Relaxed structures from a DFT study of an O vacancy near the interface of amorphous Al2O3 on bixbyite In2O3(001)

They can include metastable forms and reference structures, such as a clean host or a free molecule. Learned potentials proposed many of the starting structures, and made any amorphous part.

A reaction's end (Al44HIn48O137, charge +1), relaxed in HSE06:
230
Lattice="10.1571 0 0 0 10.1571 0 0 0 26.5713" pbc="T T T"
O 8.825 6.404 0.028
O 6.439 4.094 0.15
O 1.804 4.371 0.074
O 3.809 9.655 0.306
In 2.697 7.963 1.014
In 7.817 2.724 1.122
In 0.049 4.949 1.128
In 0.14 9.891 1.079
In 5.269 0.649 1.222
In 2.681 2.81 1.183
In 7.591 7.818 1.163
In 5.358 5.51 1.303
O 9.289 1.285 2.086
O 1.212 6.474 2.086
O 6.274 9.153 2.127
O 4.134 4.114 2.187
O 4.002 6.878 2.326
O 1.675 9.267 2.411
O 3.624 1.404 2.522
O 8.699 4.153 2.495
O 6.793 6.399 2.544
O 9.053 8.71 2.483
O 6.463 1.786 2.617
O 1.329 3.686 2.613
In 7.784 0.168 3.337
In 2.635 5.286 3.311
In 0.46 7.784 3.646
In 9.962 2.708 3.687
In 5.515 7.812 3.693
In 4.873 2.731 3.751
In 2.651 0.205 4.007
In 7.769 5.249 4.083
O 1.33 1.74 4.823
O 6.414 3.702 4.822
O 9.094 6.827 4.798
O 3.98 8.76 4.755
O 8.73 1.3 4.853
O 3.631 4.162 4.888
O 1.702 6.388 4.853
O 6.774 9.215 4.859
O 6.302 6.459 5.239
O 1.237 9.135 5.19
O 4.085 1.361 5.26
O 9.186 4.051 5.256
In 0.135 0.506 6.22
In 2.671 2.719 6.234
In 7.755 2.705 6.232
In 5.204 4.912 6.248
In 0.141 5.597 6.227
In 2.652 7.793 6.216
In 7.743 7.79 6.221
In 5.206 9.986 6.222
O 6.329 1.364 7.178
O 1.253 4.053 7.198
O 4.072 6.444 7.188
O 9.173 9.122 7.174
O 3.63 9.204 7.539
O 1.706 1.277 7.572
O 9.102 1.724 7.625
O 6.781 4.125 7.553
O 8.715 6.359 7.55
O 1.32 6.818 7.631
O 6.392 8.755 7.62
O 4.017 3.666 7.663
In 7.749 0.155 8.407
In 2.663 5.238 8.434
In 0.49 2.684 8.761
In 5.558 2.692 8.779
In 4.857 7.779 8.751
In 9.932 7.769 8.768
In 2.659 0.143 9.106
In 7.762 5.225 9.094
O 6.403 6.8 9.836
O 6.78 1.26 9.931
O 4.011 1.697 9.917
O 9.104 3.63 9.868
O 1.319 8.731 9.887
O 8.708 9.181 9.937
O 1.702 4.094 9.967
O 3.632 6.36 9.953
O 1.237 1.326 10.348
O 6.369 4.035 10.298
O 9.178 6.399 10.324
O 4.077 9.124 10.309
In 5.199 0.49 11.316
In 2.674 2.639 11.328
In 7.779 2.668 11.284
In 0.126 4.833 11.292
In 5.244 5.571 11.273
In 7.714 7.747 11.288
In 2.679 7.785 11.292
In 0.107 9.953 11.313
O 4.13 3.991 12.145
O 6.278 9.09 12.243
O 1.238 6.374 12.3
O 9.158 1.309 12.382
O 6.419 1.762 12.626
O 8.761 4.063 12.645
O 6.787 6.308 12.616
O 9.088 8.708 12.647
O 1.352 3.594 12.734
O 4.025 6.833 12.682
O 1.667 9.124 12.663
O 3.623 1.252 12.827
In 2.735 5.21 13.341
In 7.653 0.051 13.46
In 4.916 2.672 13.838
In 0.384 7.644 13.771
In 10.009 2.649 13.902
In 5.515 7.675 13.945
In 7.856 5.221 14.156
In 2.588 10.143 14.253
O 3.83 4.194 14.789
O 8.932 6.861 14.867
O 6.99 8.841 14.916
O 1.074 1.287 15.027
O 4.167 8.999 15.01
O 6.666 3.527 15.065
O 8.673 1.022 15.2
O 5.82 1.162 15.176
O 2.062 6.169 15.173
O 6.153 6.115 15.318
O 9.293 3.998 15.375
O 1.135 8.761 15.44
Al 7.262 1.967 15.742
Al 10.13 0.026 16.026
Al 7.978 7.899 15.976
Al 4.8 0.085 16.106
Al 3.009 4.84 16.222
O 3.373 1.123 16.318
Al 6.003 4.673 16.283
O 1.582 3.754 16.422
Al 1.652 7.23 16.583
Al 1.905 1.988 16.734
Al 0.009 4.61 16.764
O 9.177 8.889 16.896
O 4.571 4.063 17.156
O 0.128 6.365 17.206
O 0.676 0.877 17.435
O 7.425 4.767 17.433
O 7.225 2.039 17.492
O 2.839 6.09 17.51
O 7.156 7.474 17.496
O 5.626 9.838 17.608
O 1.484 8.359 18.098
Al 9.857 7.85 18.314
O 9.718 3.754 18.378
Al 7.934 3.341 18.514
O 2.348 2.74 18.575
Al 4.072 3.196 18.604
Al 7.53 6.121 18.567
Al 5.956 8.273 18.623
Al 6.511 0.847 18.665
O 4.241 7.858 18.845
Al 0.837 0.29 19.072
O 5.029 1.829 19.341
Al 3.182 6.07 19.258
Al 2.774 8.623 19.296
Al 1.016 3.614 19.478
O 8.956 6.693 19.53
O 6.307 6.714 19.649
O 9.772 9.206 19.587
O 6.915 9.527 19.639
O 2.56 0.157 19.683
O 4.175 4.57 19.731
H 0.124 1.505 19.788
O 7.83 1.827 19.836
O 6.915 4.109 19.772
O 1.696 5.165 19.956
O 2.455 7.364 20.479
Al 4.026 0.993 20.723
Al 8.369 9.458 20.66
Al 5.983 5.42 20.798
Al 6.538 2.686 20.938
O 0.39 3.113 21.135
Al 9.1 2.071 21.155
Al 8.66 6.578 21.335
O 3.189 2.435 21.472
Al 3.844 4.237 21.536
O 4.446 6.115 21.544
Al 1.691 6.125 21.611
O 5.657 1.243 21.667
O 7.965 8.183 21.833
O 3.801 9.531 21.791
O 9.13 0.429 21.858
O 5.541 3.894 21.866
O 7.378 5.593 21.916
O 7.9 2.911 22.125
O 10.132 5.972 22.149
Al 3.944 7.694 22.18
Al 1.641 2.86 22.406
O 2.365 4.596 22.432
O 1.425 1.035 22.844
O 2.41 7.29 22.95
Al 2.941 0.151 23.117
Al 7.088 4.196 23.174
Al 10.102 0.136 23.339
Al 5.769 1.224 23.429
Al 6.965 8.261 23.364
O 5.237 7.743 23.515
Al 10.121 5.012 23.707
O 6.892 10.011 23.948
O 4.109 1.083 24.038
O 0.765 3.382 23.96
O 0.11 8.656 23.95
O 6.248 2.735 24.184
O 8.521 4.705 24.271
O 6.183 5.325 24.278
O 7.981 7.388 24.48
Al 1.765 7.898 24.543
O 2.538 9.488 24.569
O 9.393 1.09 24.695
O 0.905 6.118 24.745
Al 4.92 6.449 24.864
O 4.045 4.715 25.171
Al 7.535 5.822 25.341
Al 7.884 0.368 25.36
Al 0.296 2.407 25.406
Al 2.423 5.348 25.395
Al 9.481 7.831 25.424
Al 5.279 3.423 25.499
O 3.202 6.987 25.572
Al 3.227 0.65 25.661
O 1.605 1.436 26.252
O 6.048 6.787 26.31
O 0.908 8.272 26.338
O 8.598 9.191 26.312
O 4.24 2.15 26.374
O 6.934 1.181 26.528
O 9.489 3.269 26.554

A reaction's end (Al44HIn48O137, charge +1), relaxed in HSE06:
230
Lattice="10.1571 0 0 0 10.1571 0 0 0 26.5713" pbc="T T T"
O 9.407 3.256 0.062
O 6.522 4.045 0.217
O 3.836 9.495 0.36
In 2.646 7.849 1.011
In 0.069 4.904 1.056
In 0.178 9.881 1.052
In 7.806 2.683 1.223
In 2.718 2.764 1.182
In 5.298 5.442 1.227
In 7.611 7.75 1.184
In 5.273 0.553 1.277
O 1.224 6.388 2.029
O 9.305 1.241 2.119
O 4.138 4.04 2.212
O 6.304 9.093 2.154
O 3.981 6.805 2.309
O 1.671 9.193 2.416
O 3.634 1.338 2.543
O 1.345 3.665 2.539
O 8.74 4.139 2.54
O 6.753 6.331 2.527
O 9.073 8.663 2.48
O 6.467 1.716 2.672
In 2.648 5.236 3.312
In 7.821 0.114 3.358
In 0.467 7.748 3.63
In 9.98 2.699 3.682
In 5.514 7.756 3.68
In 4.88 2.687 3.772
In 2.649 0.164 4.005
In 7.769 5.229 4.076
O 3.992 8.725 4.743
O 1.344 1.736 4.812
O 6.417 3.682 4.83
O 1.705 6.37 4.825
O 9.1 6.808 4.794
O 8.746 1.282 4.866
O 3.633 4.14 4.901
O 6.78 9.184 4.864
O 6.312 6.439 5.244
O 1.243 9.12 5.192
O 4.08 1.333 5.276
O 9.2 4.035 5.272
In 0.145 0.502 6.217
In 2.679 2.706 6.239
In 7.769 2.697 6.231
In 5.213 4.899 6.248
In 0.144 5.587 6.223
In 2.662 7.782 6.204
In 7.75 7.779 6.218
In 5.22 9.968 6.212
O 6.334 1.361 7.175
O 1.267 4.054 7.205
O 4.08 6.439 7.184
O 9.179 9.121 7.164
O 8.728 6.363 7.549
O 3.636 9.202 7.532
O 1.71 1.279 7.571
O 9.114 1.726 7.633
O 6.793 4.124 7.556
O 1.33 6.816 7.616
O 6.402 8.755 7.621
O 4.024 3.666 7.667
In 7.752 0.166 8.394
In 2.676 5.245 8.43
In 4.859 7.789 8.742
In 9.949 7.784 8.749
In 0.495 2.701 8.759
In 5.572 2.703 8.773
In 2.677 0.162 9.098
In 7.773 5.24 9.09
O 6.412 6.815 9.819
O 6.793 1.283 9.93
O 4.018 1.728 9.924
O 9.119 3.664 9.86
O 1.331 8.751 9.871
O 8.725 9.209 9.915
O 1.714 4.123 9.979
O 3.636 6.378 9.954
O 1.258 1.362 10.342
O 6.368 4.059 10.298
O 9.203 6.43 10.317
O 4.086 9.147 10.303
In 7.724 7.785 11.25
In 5.202 0.525 11.307
In 2.686 2.68 11.338
In 7.789 2.709 11.27
In 0.151 4.877 11.298
In 5.252 5.599 11.272
In 2.685 7.811 11.289
In 0.122 9.995 11.279
O 4.142 4.031 12.188
O 6.292 9.131 12.214
O 9.181 1.359 12.363
O 1.252 6.414 12.352
O 6.431 1.798 12.623
O 8.773 4.106 12.617
O 6.812 6.357 12.578
O 9.087 8.768 12.606
O 1.679 9.183 12.632
O 4.031 6.866 12.677
O 3.631 1.299 12.834
O 1.39 3.646 12.762
In 7.683 0.12 13.413
In 2.763 5.261 13.408
In 0.372 7.743 13.746
In 4.93 2.716 13.832
In 10.018 2.696 13.894
In 5.533 7.752 13.893
In 7.9 5.302 14.123
In 2.575 0.034 14.256
O 3.969 4.322 14.859
O 8.928 6.973 14.852
O 6.985 8.96 14.875
O 1.076 1.35 15.04
O 4.169 9.03 14.98
O 6.734 3.558 15.068
O 8.678 1.111 15.201
O 5.783 1.228 15.194
O 6.175 6.192 15.229
O 9.391 4.162 15.276
O 2.126 6.172 15.281
O 1.119 8.828 15.4
Al 7.239 1.974 15.759
Al 7.983 8.037 15.931
Al 0.008 0.122 16.049
Al 4.784 0.108 16.087
Al 5.929 4.743 16.138
O 3.357 1.128 16.289
Al 3.067 4.881 16.332
O 1.638 3.785 16.463
Al 1.654 7.243 16.635
Al 0.099 4.706 16.675
Al 1.968 2.042 16.796
O 9.158 9.009 16.889
O 4.64 4.08 17.156
O 0.111 6.417 17.22
O 7.33 4.902 17.376
O 7.079 7.622 17.395
O 0.667 1.014 17.485
O 7.205 2.013 17.543
O 5.547 9.867 17.615
O 2.858 6.092 17.67
O 1.464 8.468 17.951
O 9.527 3.742 18.137
Al 7.763 3.484 18.329
Al 9.872 8.08 18.327
Al 7.57 6.311 18.411
H 10.04 2.981 18.5
O 2.554 2.787 18.601
Al 4.249 3.253 18.634
Al 5.876 8.295 18.608
Al 6.493 0.796 18.717
O 4.168 7.958 19.023
Al 0.737 0.719 19.244
Al 2.605 8.699 19.249
O 5.074 1.818 19.431
Al 3.424 6.227 19.402
O 6.244 6.624 19.474
O 8.915 6.882 19.474
O 6.833 9.438 19.629
O 9.758 9.464 19.58
O 2.512 0.221 19.721
O 4.345 4.642 19.701
O 6.88 3.887 19.75
O 7.803 1.468 20.095
Al 1.601 3.095 20.149
O 2.058 7.303 20.178
Al 5.921 5.313 20.629
Al 3.942 0.976 20.739
O 2.118 4.852 20.728
Al 8.297 9.741 20.66
Al 6.454 2.575 20.972
Al 9.115 2.146 21.328
O 2.98 2.491 21.334
Al 8.531 6.71 21.282
O 4.325 6.259 21.359
Al 1.508 6.36 21.534
O 0.413 3.146 21.557
Al 3.701 4.381 21.656
O 5.49 1.242 21.779
O 5.438 3.926 21.841
O 7.276 5.633 21.777
O 7.908 8.327 21.807
O 3.722 9.491 21.803
O 9.232 0.492 21.994
O 10.015 6.031 22.086
O 7.782 2.935 22.151
Al 3.998 7.733 22.274
Al 1.69 2.827 22.805
O 2.36 7.291 22.815
O 1.521 1.031 23.081
Al 6.936 4.25 23.129
Al 2.963 0.038 23.218
O 2.812 4.244 23.287
Al 6.972 8.341 23.368
Al 10.141 0.161 23.482
Al 5.731 1.233 23.527
O 5.243 7.8 23.548
Al 9.991 4.985 23.659
O 0.128 8.637 23.978
O 6.909 10.064 23.997
O 4.097 0.986 24.138
O 0.562 3.368 24.066
O 6.152 2.778 24.217
O 8.386 4.737 24.202
O 6.077 5.404 24.221
O 7.969 7.413 24.451
Al 1.74 7.744 24.532
O 0.891 6.023 24.634
O 2.589 9.312 24.625
O 9.45 1.085 24.855
Al 4.907 6.478 24.96
Al 2.505 5.008 25.058
Al 7.482 5.851 25.297
O 3.158 6.798 25.349
Al 7.913 0.382 25.428
Al 9.465 7.816 25.426
Al 0.391 2.486 25.6
Al 3.22 0.493 25.746
Al 5.325 3.299 25.681
O 4.201 4.693 25.726
O 1.701 3.999 26.321
O 6.081 6.808 26.323
O 0.912 8.165 26.338
O 8.603 9.163 26.345
O 1.591 1.26 26.38
O 4.252 2 26.447
O 6.904 1.174 26.564
O 8.819 6.375 26.553
